Relaxed surfaces of YIr2 (Fd-3m)

Miller indices refer to the conventional cell with roughly a = 7.5 Å. A slab's termination, or an adsorbate's site, needn't be the most stable one. Unless it was free, the lattice is the bulk crystal's, which may come from another functional.

A (100) slab with CH3 added as an adsorbate (1 C, 3 H, 48 Ir and 24 Y atoms), relaxed in RPBE with the first 40 atoms held:
76
Lattice="10.7793 0 0 0 10.7793 0 0 0 26.7332" pbc="T T F"
Ir 1.398 6.727 6.595
Ir 3.992 6.727 6.595
Ir 6.787 6.727 6.595
Ir 9.382 6.727 6.595
Y 2.695 4.148 7.31
Y 8.084 4.148 7.31
Y 2.695 9.321 7.299
Y 8.084 9.321 7.299
Ir 0 5.347 8.34
Ir 5.39 5.347 8.34
Ir 0 8.126 8.319
Ir 5.39 8.126 8.319
Ir 0 0.096 8.399
Ir 5.39 0.096 8.399
Ir 0 2.601 8.42
Ir 5.39 2.601 8.42
Y 2.695 1.347 9.337
Y 8.084 1.347 9.337
Y 2.695 6.738 9.275
Y 8.084 6.738 9.275
Ir 1.386 4.03 10.174
Ir 4.004 4.03 10.174
Ir 6.775 4.03 10.174
Ir 9.394 4.03 10.174
Ir 1.38 9.448 10.153
Ir 4.01 9.448 10.153
Ir 6.77 9.448 10.153
Ir 9.399 9.448 10.153
Y 0 6.733 11.149
Y 5.39 6.733 11.149
Y 0 1.352 11.197
Y 5.39 1.352 11.197
Ir 2.695 0 12.117
Ir 8.084 0 12.117
Ir 2.695 2.686 12.137
Ir 8.084 2.686 12.137
Ir 2.695 5.39 12.117
Ir 8.084 5.39 12.117
Ir 2.695 8.093 12.096
Ir 8.084 8.093 12.096
Y 0 9.426 13.039
Y 5.391 9.427 13.035
Y 0.013 4.047 13.09
Y 5.386 4.048 13.087
Ir 4.012 6.755 14.048
Ir 1.378 1.33 14.077
Ir 4.018 1.326 14.068
Ir 6.762 1.342 14.07
Ir 9.404 1.331 14.078
Ir 6.77 6.738 14.051
Ir 9.397 6.748 14.057
Ir 1.385 6.75 14.056
Y 2.698 9.433 14.892
Y 8.079 9.432 14.895
Y 2.711 4.04 14.984
Y 8.088 4.04 14.951
Ir 0.003 8.177 15.818
Ir 5.387 8.176 15.818
Ir 0.002 10.685 15.841
Ir 5.388 10.687 15.841
Ir 5.399 2.641 15.934
Ir 0.012 2.664 15.916
Ir 0.009 5.421 15.894
Ir 5.401 5.444 15.913
Y 2.708 1.452 16.903
Y 8.118 1.452 16.93
Y 2.711 6.639 16.888
Y 8.123 6.638 16.917
Ir 6.787 4.049 17.625
Ir 9.356 4.053 17.63
Ir 1.345 4.051 17.678
Ir 4.016 4.056 17.699
C 2.976 4.09 19.568
H 1.844 4.087 19.696
H 3.31 3.207 20.138
H 3.302 4.995 20.108

A (111) slab with H added as an adsorbate (1 H, 32 Ir and 16 Y atoms), relaxed in RPBE with the first 26 atoms held:
49
Lattice="5.3896 9.3351 0 -5.3896 9.3351 0 0 0 24.1013" pbc="T T F"
Ir -1.347 11.608 6.514
Ir 4.042 11.608 6.514
Y 1.347 3.64 7.002
Y 1.347 12.976 7.002
Y -1.347 8.704 7.132
Y 4.042 8.704 7.132
Ir -1.347 3.92 8.564
Ir -2.716 6.248 8.588
Ir 0.021 6.248 8.588
Ir 2.674 6.248 8.588
Ir -1.347 13.255 8.564
Ir 0.021 15.584 8.588
Ir -0.006 1.55 8.708
Ir -4.042 8.54 8.662
Ir 1.347 8.54 8.662
Ir -2.689 10.885 8.708
Ir -0.006 10.885 8.708
Ir 2.701 10.885 8.708
Y 1.347 3.884 10.259
Y -1.347 8.564 10.342
Y 4.042 8.564 10.342
Y 1.347 13.219 10.259
Ir -1.347 5.5 10.744
Ir -1.347 14.836 10.744
Ir -4.042 10.058 10.858
Ir 1.347 10.058 10.858
Y 1.348 7.002 11.279
Y 1.348 16.328 11.261
Y -1.339 11.666 11.36
Y 4.035 11.666 11.361
Ir 0.003 4.673 12.881
Ir 2.691 4.67 12.881
Ir -1.35 7.01 12.948
Ir 4.048 7.01 12.946
Ir 0.003 13.995 12.898
Ir 2.694 13.994 12.901
Ir -2.673 9.309 13.017
Ir -0.022 9.304 13.009
Ir 2.717 9.302 13.01
Ir 5.369 9.31 13.018
Ir -4.041 11.64 13.017
Ir 1.35 11.621 13.075
Y 1.346 6.741 14.51
Y 1.349 16.19 14.477
Y -1.246 2.635 14.64
Y -1.443 11.971 14.638
Ir 1.348 3.923 15.144
Ir 1.346 13.291 15.081
H 1.34 3.814 16.786

A (111) slab with CH3 added as an adsorbate (1 C, 3 H, 32 Ir and 16 Y atoms), relaxed in RPBE with the first 26 atoms held:
52
Lattice="5.3896 9.3351 0 -5.3896 9.3351 0 0 0 24.1013" pbc="T T F"
Ir -1.347 11.608 6.514
Ir 4.042 11.608 6.514
Y 1.347 3.64 7.002
Y 1.347 12.976 7.002
Y -1.347 8.704 7.132
Y 4.042 8.704 7.132
Ir -1.347 3.92 8.564
Ir -2.716 6.248 8.588
Ir 0.021 6.248 8.588
Ir 2.674 6.248 8.588
Ir -1.347 13.255 8.564
Ir 0.021 15.584 8.588
Ir -0.006 1.55 8.708
Ir -4.042 8.54 8.662
Ir 1.347 8.54 8.662
Ir -2.689 10.885 8.708
Ir -0.006 10.885 8.708
Ir 2.701 10.885 8.708
Y 1.347 3.884 10.259
Y -1.347 8.564 10.342
Y 4.042 8.564 10.342
Y 1.347 13.219 10.259
Ir -1.347 5.5 10.744
Ir -1.347 14.836 10.744
Ir -4.042 10.058 10.858
Ir 1.347 10.058 10.858
Y 1.344 6.992 11.26
Y -1.346 11.671 11.345
Y 1.351 16.327 11.265
Y -1.345 2.335 11.36
Ir 0.004 4.66 12.912
Ir -1.347 7.009 12.947
Ir -2.691 13.999 12.882
Ir 0.003 14.007 12.923
Ir 2.697 13.994 12.892
Ir -1.331 16.346 12.943
Ir -2.677 9.3 13.011
Ir -0.024 9.308 13.012
Ir 2.72 9.308 13.017
Ir 5.372 9.309 13.011
Ir -4.025 11.632 13.049
Ir 1.346 11.628 13.041
Y 1.358 6.859 14.469
Y 1.35 16.105 14.474
Y -1.283 11.95 14.601
Y -1.35 2.578 14.65
Ir 1.378 3.966 15.083
Ir 1.484 13.185 15.138
C 2.281 12.684 17.026
H 3.329 12.287 17.104
H 1.661 11.925 17.537
H 2.306 13.574 17.682

A (311) slab (40 Ir and 20 Y atoms), relaxed in r2SCAN:
60
Lattice="5.3308 0 0 0 17.6803 0 0 0 26.6653" pbc="T T F"
Ir 3.998 3.611 7.998
Y 1.333 7.742 8.511
Y 3.998 16.629 8.475
Ir 2.693 1.561 8.907
Ir 5.303 1.561 8.907
Ir 3.998 5.93 8.862
Ir 0.068 10.482 8.939
Ir 2.598 10.482 8.939
Ir 1.333 14.678 8.86
Y 1.333 4.272 8.958
Y 3.998 13.16 8.99
Ir 1.333 17.148 9.738
Ir 3.998 8.458 9.794
Y 3.998 3.626 10.827
Y 1.333 12.469 10.801
Ir 0.007 6.459 11.035
Ir 2.659 6.459 11.035
Ir 1.333 1.978 11.06
Ir 3.998 10.837 11.108
Ir 0.006 15.302 11.076
Ir 2.659 15.302 11.076
Y 3.998 0.421 11.371
Y 1.333 9.272 11.378
Ir 1.333 4.409 12.106
Ir 3.998 13.256 12.14
Y 3.998 8.418 13.014
Y 1.333 17.269 13.031
Ir 0.009 2.403 13.333
Ir 2.656 2.403 13.333
Ir 1.333 6.831 13.333
Ir 0.009 11.259 13.333
Ir 2.656 11.259 13.333
Ir 3.998 15.671 13.333
Y 1.333 14.073 13.634
Y 3.998 5.244 13.652
Ir 3.998 0.406 14.526
Ir 1.333 9.253 14.56
Y 1.333 4.39 15.287
Y 3.998 13.241 15.295
Ir 3.998 2.825 15.557
Ir 0.007 7.203 15.63
Ir 2.659 7.203 15.63
Ir 1.333 11.684 15.606
Ir 0.006 16.04 15.589
Ir 2.659 16.04 15.589
Y 3.998 10.036 15.838
Y 1.333 1.193 15.865
Ir 3.998 5.204 16.871
Ir 1.333 14.194 16.927
Y 3.998 0.502 17.675
Ir 0.068 3.18 17.727
Ir 2.598 3.18 17.727
Y 1.333 9.39 17.707
Ir 3.998 7.732 17.804
Ir 2.693 12.101 17.758
Ir 5.303 12.101 17.758
Ir 1.333 16.664 17.805
Y 1.333 5.92 18.154
Y 3.998 14.713 18.19
Ir 3.998 10.051 18.667

A (331) slab (48 Ir and 24 Y atoms), relaxed in r2SCAN:
72
Lattice="5.3308 0 0 0 23.2365 0 0 0 25.6773" pbc="T T F"
Ir 3.998 2.717 7.936
Y 3.998 7.622 8.126
Y 1.333 19.398 8.063
Ir 3.998 10.901 8.623
Ir 1.333 22.502 8.601
Ir 2.673 4.928 8.722
Ir 5.324 4.928 8.722
Ir 0.008 16.647 8.692
Ir 2.657 16.647 8.692
Y 1.333 2.225 8.95
Y 3.998 13.837 9.061
Y 3.998 0.191 9.367
Y 1.333 11.628 9.379
Ir 3.998 18.693 9.423
Ir 1.333 6.987 9.46
Ir 1.333 14.932 10.092
Ir 0.016 20.818 10.241
Ir 2.649 20.818 10.241
Ir 2.685 9.112 10.289
Ir 5.312 9.112 10.289
Ir 3.998 3.408 10.413
Y 1.333 18.064 10.973
Y 3.998 6.354 11.067
Ir 3.998 11.278 11.127
Ir 1.333 22.963 11.129
Y 3.998 16.208 11.303
Y 1.333 4.546 11.398
Ir 0.006 13.414 11.851
Ir 2.66 13.414 11.851
Ir 0.012 1.828 11.977
Ir 2.653 1.828 11.977
Ir 1.333 7.605 11.992
Ir 3.998 19.31 11.955
Y 1.333 10.692 12.577
Y 3.998 22.322 12.577
Ir 1.333 15.591 12.676
Ir 3.998 3.977 13.001
Y 3.998 8.876 13.1
Y 1.333 20.483 13.101
Ir 1.333 0.258 13.723
Ir 3.998 11.963 13.685
Ir 2.678 17.739 13.701
Ir 5.318 17.739 13.701
Ir 2.671 6.153 13.826
Ir 5.325 6.153 13.826
Y 3.998 15.021 14.28
Y 1.333 3.359 14.374
Ir 3.998 19.841 14.549
Ir 1.333 8.289 14.55
Y 1.333 13.213 14.61
Y 3.998 1.504 14.705
Ir 1.333 16.16 15.264
Ir 0.019 10.455 15.389
Ir 2.646 10.455 15.389
Ir 2.682 21.986 15.436
Ir 5.315 21.986 15.436
Ir 3.998 4.635 15.586
Ir 3.998 12.581 16.217
Ir 1.333 0.875 16.254
Y 3.998 7.939 16.298
Y 1.333 19.376 16.31
Y 1.333 5.731 16.616
Y 3.998 17.343 16.727
Ir 2.674 2.921 16.985
Ir 5.322 2.921 16.985
Ir 0.007 14.639 16.956
Ir 2.658 14.639 16.956
Ir 1.333 8.667 17.054
Ir 3.998 20.302 17.077
Y 3.998 0.169 17.615
Y 1.333 11.946 17.551
Ir 1.333 16.85 17.741

A (111) slab (32 Ir and 16 Y atoms), relaxed in r2SCAN:
48
Lattice="5.3308 0 0 0 9.2332 0 0 0 32.7104" pbc="T T F"
Ir 3.998 2.286 7.753
Y 1.333 3.644 8.225
Y 3.998 8.594 8.373
Ir 3.998 3.891 9.779
Ir 2.668 1.548 9.902
Ir 5.328 1.548 9.902
Ir 0.03 6.186 9.855
Ir 2.635 6.186 9.855
Ir 1.333 8.453 9.876
Y 1.333 3.867 11.467
Y 3.998 8.473 11.558
Ir 1.333 0.737 12.019
Ir 3.998 5.429 11.963
Y 3.998 2.337 12.536
Y 1.333 6.923 12.562
Ir 0.006 0.006 14.216
Ir 2.659 0.006 14.216
Ir 1.333 2.31 14.17
Ir 2.668 4.625 14.157
Ir 5.328 4.625 14.157
Ir 3.998 6.924 14.189
Y 3.998 2.309 15.792
Y 1.333 6.927 15.821
Ir 1.333 3.865 16.334
Ir 3.998 8.446 16.376
Y 1.333 0.769 16.919
Y 3.998 5.384 16.889
Ir 3.998 0.768 18.54
Ir 2.671 3.071 18.494
Ir 5.325 3.071 18.494
Ir 1.333 5.387 18.522
Ir 0.002 7.686 18.553
Ir 2.663 7.686 18.553
Y 3.998 5.388 20.149
Y 1.333 0.741 20.174
Ir 3.998 2.34 20.691
Ir 1.333 6.882 20.748
Y 1.333 3.838 21.153
Y 3.998 8.444 21.243
Ir 0.003 1.529 22.808
Ir 2.663 1.529 22.808
Ir 3.998 3.858 22.835
Ir 2.696 6.125 22.855
Ir 5.301 6.125 22.855
Ir 1.333 8.42 22.931
Y 1.333 3.717 24.337
Y 3.998 8.667 24.485
Ir 1.333 0.791 24.958

A (511) slab (64 Ir and 32 Y atoms), relaxed in r2SCAN:
96
Lattice="5.3308 0 0 0 27.6997 0 0 0 26.9069" pbc="T T F"
Ir 1.333 1.746 7.835
Y 3.998 0.462 8.137
Y 1.333 14.131 8.35
Y 1.333 22.421 8.499
Ir 0.061 25.234 8.475
Ir 2.604 25.234 8.475
Ir 1.333 4.346 8.564
Y 3.998 8.587 8.63
Ir 2.734 11.429 8.639
Ir 5.263 11.429 8.639
Ir 3.998 18.228 8.644
Ir 3.998 20.678 9.134
Ir 1.333 6.788 9.196
Y 1.333 18.996 9.415
Y 3.998 5.158 9.471
Ir 3.998 23.358 9.623
Ir 1.333 9.515 9.764
Ir 2.71 16.266 9.79
Ir 5.286 16.266 9.79
Ir 0.019 2.541 9.937
Ir 2.647 2.541 9.937
Y 1.333 27.462 9.973
Y 3.998 13.557 10.218
Ir 3.998 25.939 10.553
Ir 1.333 11.993 10.765
Y 1.333 24.408 11.058
Y 3.998 10.512 11.237
Ir 0.011 21.61 11.17
Ir 2.655 21.61 11.17
Ir 3.998 0.724 11.253
Ir 2.671 7.71 11.252
Ir 5.325 7.71 11.252
Ir 1.333 14.553 11.345
Y 3.998 18.763 11.39
Y 1.333 4.891 11.467
Ir 1.333 17.207 11.814
Ir 3.998 3.418 11.972
Ir 1.333 19.76 12.531
Y 1.333 1.811 12.581
Y 3.998 15.685 12.56
Ir 3.998 5.905 12.655
Ir 0.032 26.651 12.693
Ir 2.633 26.651 12.693
Ir 2.695 12.815 12.861
Ir 5.301 12.815 12.861
Y 3.998 23.867 12.852
Y 1.333 9.946 12.987
Ir 1.333 22.32 13.403
Ir 3.998 8.457 13.504
Y 3.998 20.831 13.92
Ir 0.03 17.962 14.046
Ir 2.636 17.962 14.046
Y 1.333 6.911 14.055
Ir 2.697 4.126 14.214
Ir 5.299 4.126 14.214
Y 3.998 1.267 14.326
Y 1.333 15.092 14.347
Ir 1.333 24.872 14.252
Ir 3.998 11.018 14.376
Ir 1.333 27.36 14.935
Ir 3.998 13.57 15.093
Y 3.998 25.886 15.439
Y 1.333 12.014 15.517
Ir 3.998 16.225 15.562
Ir 1.333 2.354 15.654
Ir 2.676 9.168 15.737
Ir 5.32 9.168 15.737
Y 1.333 20.266 15.67
Ir 0.006 23.068 15.655
Ir 2.66 23.068 15.655
Y 3.998 6.37 15.849
Ir 3.998 18.784 16.142
Ir 1.333 4.839 16.354
Y 1.333 17.22 16.689
Y 3.998 3.316 16.934
Ir 2.684 0.536 16.97
Ir 5.312 0.536 16.97
Ir 0.044 14.512 17.117
Ir 2.621 14.512 17.117
Ir 3.998 21.263 17.143
Ir 1.333 7.42 17.284
Y 1.333 25.62 17.436
Y 3.998 11.782 17.492
Ir 3.998 23.989 17.711
Ir 1.333 10.099 17.773
Ir 1.333 12.55 18.263
Ir 0.068 19.348 18.268
Ir 2.597 19.348 18.268
Y 1.333 22.191 18.277
Ir 3.998 26.431 18.343
Ir 2.727 5.544 18.432
Ir 5.27 5.544 18.432
Y 3.998 8.356 18.408
Y 3.998 16.646 18.557
Y 1.333 2.615 18.77
Ir 3.998 1.332 19.072

A (311) slab (20 Ir and 10 Y atoms), relaxed in r2SCAN with the first 11 atoms held:
30
Lattice="5.3308 0 0 -2.6654 8.8402 0 0 0 25.8129" pbc="T T F"
Ir -1.333 8.438 11.344
Y 3.998 3.616 12.196
Ir 1.333 2.009 12.48
Ir 0 6.429 12.48
Ir 2.665 6.429 12.48
Y 3.998 0.402 12.764
Ir 1.333 4.42 13.617
Y -1.333 8.438 14.469
Ir 0 2.411 14.753
Ir 2.665 2.411 14.753
Ir 1.333 6.831 14.753
Y 1.333 2.902 7.711
Ir 3.998 1.047 8.023
Ir 0.067 5.626 8.08
Ir 2.598 5.626 8.08
Y -1.333 8.305 8.143
Ir 3.998 3.59 8.998
Y 1.333 7.636 9.945
Ir -0.007 1.637 10.223
Ir 2.672 1.637 10.223
Ir -1.333 5.989 10.25
Y 1.333 4.448 10.539
Y -1.333 5.227 14.997
Ir 3.998 0.468 16.06
Y 1.333 4.545 16.834
Ir 3.998 2.929 16.945
Ir -0.032 7.258 16.908
Ir 2.697 7.258 16.908
Y 1.333 1.057 17.363
Ir -1.333 5.225 17.853

A (211) slab (28 Ir and 14 Y atoms), relaxed in r2SCAN with the first 14 atoms held:
42
Lattice="5.3308 0 0 0 13.0578 0 0 0 26.0721" pbc="T T F"
Ir 0 10.881 11.497
Ir 2.665 10.881 11.497
Y 3.998 0.544 12.267
Ir 1.333 2.176 12.267
Y 3.998 3.809 12.267
Ir 3.998 8.705 12.267
Ir 0 6.529 13.036
Ir 2.665 6.529 13.036
Ir 1.333 4.353 13.805
Y 1.333 9.249 13.805
Ir 3.998 10.881 13.805
Y 1.333 12.514 13.805
Ir 0 2.176 14.575
Ir 2.665 2.176 14.575
Ir 3.998 2.228 7.705
Y 1.333 3.533 7.774
Ir 0.077 6.486 8.574
Ir 2.589 6.486 8.574
Y 3.998 9.172 9.111
Y 3.998 12.744 9.054
Ir 3.998 4.374 9.187
Ir 1.333 10.767 9.237
Ir 2.676 2.191 10.027
Ir 5.32 2.191 10.027
Ir 1.333 13.018 10.632
Y 1.333 4.921 10.748
Y 1.333 8.158 10.734
Ir 3.998 6.525 10.765
Y 3.998 8.101 15.243
Y 3.998 4.892 15.302
Ir 1.333 6.56 15.332
Ir 3.998 0.009 15.515
Ir 0.018 10.867 16.055
Ir 2.647 10.867 16.055
Ir 3.998 2.284 16.827
Y 1.333 0.414 16.893
Ir 1.333 8.767 16.854
Y 1.333 3.937 16.982
Ir 2.693 6.609 17.544
Ir 5.304 6.609 17.544
Ir 3.998 4.42 18.071
Y 3.998 9.19 18.172

A (211) slab (56 Ir and 28 Y atoms), relaxed in r2SCAN:
84
Lattice="5.3308 0 0 0 26.1155 0 0 0 26.0721" pbc="T T F"
Ir 2.721 2.211 7.872
Ir 5.276 2.211 7.872
Y 1.333 4.742 8.321
Y 1.333 8.294 8.413
Ir 3.998 6.349 8.46
Y 1.333 18.002 8.498
Ir 3.998 19.394 8.518
Y 1.333 21.493 8.519
Ir 1.333 0.021 8.645
Ir 1.333 13.018 8.705
Ir 0.03 10.822 9.249
Ir 2.635 10.822 9.249
Ir 0.018 23.991 9.403
Ir 2.648 23.991 9.403
Y 3.998 13.481 9.728
Y 3.998 0.483 9.776
Ir 3.998 8.618 9.761
Ir 1.333 15.252 9.812
Ir 3.998 21.761 9.905
Y 3.998 3.781 9.986
Y 3.998 16.889 10.013
Ir 1.333 2.171 10.094
Ir 2.67 6.544 10.739
Ir 5.327 6.544 10.739
Ir 0.002 19.667 10.756
Ir 2.664 19.667 10.756
Ir 3.998 10.836 11.432
Ir 1.333 17.446 11.44
Ir 1.333 4.374 11.479
Y 1.333 9.258 11.513
Y 1.333 12.487 11.466
Y 1.333 22.379 11.616
Ir 3.998 23.896 11.644
Y 1.333 25.628 11.569
Ir 0.02 15.206 12.135
Ir 2.645 15.206 12.135
Ir 2.699 2.196 12.301
Ir 5.297 2.196 12.301
Ir 3.998 13.04 12.908
Ir 1.333 6.529 13.036
Y 3.998 8.153 13.003
Y 3.998 17.959 13.036
Ir 1.333 19.587 13.036
Y 3.998 21.215 13.036
Y 3.998 4.905 13.07
Ir 3.998 0.018 13.164
Ir 2.699 10.862 13.771
Ir 5.297 10.862 13.771
Ir 0.02 23.967 13.937
Ir 2.645 23.967 13.937
Ir 3.998 15.277 14.428
Y 1.333 13.545 14.503
Y 1.333 16.795 14.456
Y 1.333 0.57 14.606
Ir 3.998 2.222 14.64
Y 1.333 3.8 14.559
Ir 1.333 8.684 14.593
Ir 1.333 21.728 14.632
Ir 2.67 6.514 15.333
Ir 5.327 6.514 15.333
Ir 0.002 19.506 15.316
Ir 2.664 19.506 15.316
Ir 1.333 10.887 15.978
Y 3.998 9.277 16.087
Y 3.998 22.284 16.059
Ir 3.998 17.412 16.167
Ir 3.998 4.439 16.311
Y 3.998 12.574 16.296
Ir 1.333 23.921 16.261
Y 3.998 25.692 16.344
Ir 0.018 15.182 16.669
Ir 2.648 15.182 16.669
Ir 0.03 2.235 16.824
Ir 2.635 2.235 16.824
Ir 1.333 0.039 17.367
Ir 1.333 13.037 17.427
Ir 3.998 6.708 17.612
Y 1.333 17.68 17.553
Ir 3.998 19.779 17.554
Y 1.333 21.171 17.574
Y 1.333 4.764 17.659
Y 1.333 8.316 17.751
Ir 2.721 10.846 18.2
Ir 5.276 10.846 18.2

A (310) slab (36 Ir and 18 Y atoms), relaxed in r2SCAN:
54
Lattice="7.5389 0 0 0 11.9201 0 0 0 26.0281" pbc="T T F"
Ir 3.947 7.168 8.005
Y 4.683 0.145 8.307
Y 6.664 6.11 8.309
Ir 5.865 2.961 8.432
Ir 5.496 9.066 8.389
Ir 3.904 4.773 8.95
Ir 7.469 10.865 9.007
Y 1.156 3.437 9.229
Y 2.608 9.421 9.278
Ir 1.853 0.47 9.496
Ir 1.926 6.426 9.468
Ir 3.781 2.389 10.012
Ir 7.459 8.389 10.02
Y 6.618 1.25 10.673
Ir 5.677 4.189 10.683
Y 4.69 7.198 10.7
Ir 5.576 10.141 10.692
Ir 7.487 5.953 11.173
Ir 3.727 11.879 11.199
Ir 1.898 1.84 11.772
Y 2.818 4.777 11.803
Ir 1.857 7.78 11.752
Y 0.905 10.741 11.84
Ir 0.059 3.6 12.401
Ir 3.666 9.553 12.38
Y 4.68 2.384 13.014
Ir 5.647 5.339 13.025
Y 6.614 8.344 13.014
Ir 5.647 11.349 13.003
Ir 0.059 1.168 13.627
Ir 3.666 7.135 13.649
Y 0.905 5.947 14.188
Y 2.818 11.911 14.225
Ir 1.898 2.928 14.256
Ir 1.857 8.908 14.276
Ir 3.727 4.809 14.829
Ir 7.487 10.735 14.855
Ir 5.677 0.579 15.345
Ir 5.576 6.547 15.336
Y 4.69 9.49 15.328
Y 6.618 3.518 15.355
Ir 3.781 2.379 16.016
Ir 7.459 8.299 16.009
Ir 1.853 4.298 16.532
Ir 1.926 10.262 16.56
Y 1.156 1.331 16.799
Y 2.608 7.267 16.75
Ir 7.469 5.823 17.021
Ir 3.904 11.915 17.078
Ir 5.865 1.807 17.596
Ir 5.496 7.622 17.639
Y 4.683 4.623 17.721
Y 6.664 10.578 17.719
Ir 3.947 9.52 18.023

A (331) slab (24 Ir and 12 Y atoms), relaxed in r2SCAN with the first 14 atoms held:
36
Lattice="5.3308 0 0 2.6654 11.6182 0 0 0 25.4611" pbc="T T F"
Y 3.998 6.421 10.893
Ir 3.998 11.312 11.109
Y 1.333 4.586 11.325
Ir 2.665 1.834 11.974
Ir 5.331 1.834 11.974
Ir 6.664 7.644 11.974
Y 6.664 10.701 12.622
Ir 3.998 3.975 12.839
Y 3.998 8.867 13.055
Ir 1.333 0.306 13.703
Ir 2.665 6.115 13.703
Ir 5.331 6.115 13.703
Y 1.333 3.363 14.352
Ir 6.664 8.255 14.568
Ir 3.998 2.728 7.854
Y 3.998 7.717 8.054
Ir 3.998 10.849 8.599
Ir 2.669 4.948 8.655
Ir 5.328 4.948 8.655
Y 1.333 2.225 8.915
Y 3.998 0.197 9.38
Ir 6.664 7.027 9.411
Ir 2.668 9.178 10.247
Ir 5.328 9.178 10.247
Ir 3.998 3.383 10.319
Y 3.998 1.546 14.687
Ir 2.646 10.411 15.41
Ir 5.35 10.411 15.41
Ir 3.998 4.645 15.492
Ir 1.333 0.908 16.24
Y 3.998 7.896 16.261
Y 1.333 5.725 16.553
Ir 2.68 2.958 16.945
Ir 5.316 2.958 16.945
Ir 6.664 8.621 17.072
Y 3.998 0.184 17.591

A (511) slab (32 Ir and 16 Y atoms), relaxed in r2SCAN with the first 18 atoms held:
48
Lattice="5.3308 0 0 -2.6654 13.8499 0 0 0 26.3628" pbc="T T F"
Y -1.333 10.516 11.096
Ir 3.998 0.769 11.277
Ir 0 7.694 11.277
Ir 2.665 7.694 11.277
Y 1.333 4.873 11.459
Ir 3.998 3.334 12.003
Y 1.333 1.795 12.547
Ir 3.998 5.899 12.728
Ir 0 12.824 12.728
Ir 2.665 12.824 12.728
Y 1.333 10.003 12.909
Ir -1.333 8.464 13.453
Y 1.333 6.925 13.998
Ir 0 4.104 14.179
Ir 2.665 4.104 14.179
Ir -1.333 11.029 14.179
Y 3.998 1.282 14.36
Ir -1.333 13.593 14.904
Ir 1.333 1.721 7.833
Y 3.998 0.436 8.167
Ir -0.063 11.309 8.528
Ir 2.728 11.31 8.528
Ir 1.333 4.346 8.551
Y -1.333 8.514 8.586
Ir 1.333 6.78 9.195
Y 3.998 5.146 9.509
Ir 1.333 9.476 9.765
Ir 0.013 2.542 9.908
Ir 2.652 2.542 9.908
Y -1.333 13.585 9.991
Ir 1.333 12.089 10.577
Y 1.333 12.024 15.413
Ir 1.333 2.343 15.621
Ir -0.014 9.21 15.679
Ir 2.679 9.21 15.679
Y 3.998 6.405 15.788
Ir 1.333 4.87 16.301
Y 3.998 3.358 16.775
Ir -0.049 0.579 17.046
Ir 2.714 0.579 17.046
Ir 1.333 7.405 17.211
Y -1.333 11.737 17.352
Ir 1.332 10.079 17.719
Ir 1.332 12.496 18.21
Ir -0.069 5.509 18.382
Ir 2.734 5.51 18.383
Y -1.333 8.355 18.359
Y 1.333 2.67 18.557

A (111) slab (16 Ir and 8 Y atoms), relaxed in r2SCAN with the first 12 atoms held:
24
Lattice="5.3308 0 0 -2.6654 4.6166 0 0 0 32.1663" pbc="T T F"
Ir 3.998 0.769 12.003
Y 1.333 2.308 12.547
Ir 0 0 14.179
Ir 2.665 0 14.179
Ir -1.333 2.308 14.179
Y 1.333 2.308 15.811
Ir -1.333 3.847 16.355
Y 3.998 0.769 16.899
Ir 1.333 0.769 18.531
Ir 0 3.078 18.531
Ir 2.665 3.078 18.531
Y 3.998 0.769 20.164
Ir 1.333 2.308 7.76
Y -1.333 3.847 8.17
Ir -0.003 1.537 9.843
Ir 2.668 1.537 9.843
Ir 1.333 3.85 9.843
Y -1.333 3.847 11.462
Ir 1.333 2.308 20.739
Y -1.333 3.847 21.14
Ir -0.02 1.527 22.849
Ir 2.686 1.527 22.849
Ir 1.333 3.871 22.849
Y -1.333 3.847 24.25

A (211) slab (28 Ir and 14 Y atoms), relaxed in r2SCAN with the first 18 atoms held:
42
Lattice="5.3308 0 0 0 13.0578 0 0 0 25.3027" pbc="T T F"
Ir 3.998 0 10.728
Y 3.998 4.897 10.728
Ir 1.333 6.529 10.728
Y 3.998 8.161 10.728
Ir 0 10.881 11.497
Ir 2.665 10.881 11.497
Y 1.333 0.544 12.267
Ir 3.998 2.176 12.267
Y 1.333 3.809 12.267
Ir 1.333 8.705 12.267
Ir 0 6.529 13.036
Ir 2.665 6.529 13.036
Ir 3.998 4.353 13.805
Y 3.998 9.249 13.805
Ir 1.333 10.881 13.805
Y 3.998 12.514 13.805
Ir 0 2.176 14.575
Ir 2.665 2.176 14.575
Ir 1.333 1.894 7.744
Y 3.998 3.981 7.653
Y 3.998 0.494 7.769
Ir 3.998 8.673 7.973
Ir 2.692 6.486 8.525
Ir 5.304 6.486 8.525
Ir 1.333 4.281 9.038
Y 1.333 9.124 9.018
Ir 3.998 10.866 9.152
Y 1.333 12.493 9.299
Ir 0.001 2.214 9.985
Ir 2.664 2.214 9.985
Y 1.333 4.945 15.34
Ir 3.998 6.526 15.265
Ir 1.333 0.056 15.464
Y 1.333 8.243 15.587
Ir 2.687 10.882 16.022
Ir 5.309 10.882 16.022
Ir 3.998 8.7 16.707
Ir 1.333 2.303 16.837
Y 3.998 0.376 16.868
Y 3.998 3.943 16.984
Ir 0.053 6.494 17.477
Ir 2.612 6.494 17.477
